Relaxed crystal structures

Hf2Te (P-3m1), relaxed in r2SCAN+D4:
{"group": "P-3m1", "cell": {"a": 3.569, "c": 6.408}, "sites": [["Te", "1a", 0, 0, 0], ["Hf", "2d", "1/3", "2/3", 0.3274]]}

TeS2 (P-3m1), relaxed in r2SCAN+D4:
{"group": "P-3m1", "cell": {"a": 3.797, "c": 5.936}, "sites": [["Te", "1a", 0, 0, 0], ["S", "2d", "1/3", "2/3", 0.2601]]}

TeSe2 (P3m1), relaxed in r2SCAN+D4:
{"group": "P3m1", "cell": {"a": 7.96, "c": 6.07}, "sites": [["Se", "1a", 0, 0, 0], ["Te", "3d", 0.5071, 0.4929, -0.092], ["Se", "1c", "2/3", "1/3", 0.1884], ["Se", "3d", 0.1541, 0.8459, 0.2028], ["Te", "1b", "1/3", "2/3", 0.5875], ["Se", "3d", 0.8309, 0.1691, 0.6645]]}

Te (R-3m), relaxed in r2SCAN+D4:
{"group": "R-3m", "cell": {"a": 4.444, "c": 5.6}, "sites": [["Te", "3a", 0, 0, 0]]}

TeSe2 (C2), relaxed in r2SCAN+D4:
{"group": "C2", "cell": {"a": 7.718, "b": 4.305, "c": 5.321, "beta": 91.14}, "sites": [["Te", "2a", 0, 0, 0], ["Se", "4c", 0.1138, 0.6234, 0.6597]]}

TeSe2 (P31), relaxed in r2SCAN+D4:
{"group": "P3_1", "cell": {"a": 7.645, "c": 5.339}, "sites": [["Te", "3a", 0.4182, 0.1746, 0], ["Se", "3a", 0.1828, 0.9251, 0.347], ["Se", "3a", 0.4053, 0.9248, 0.6614]]}
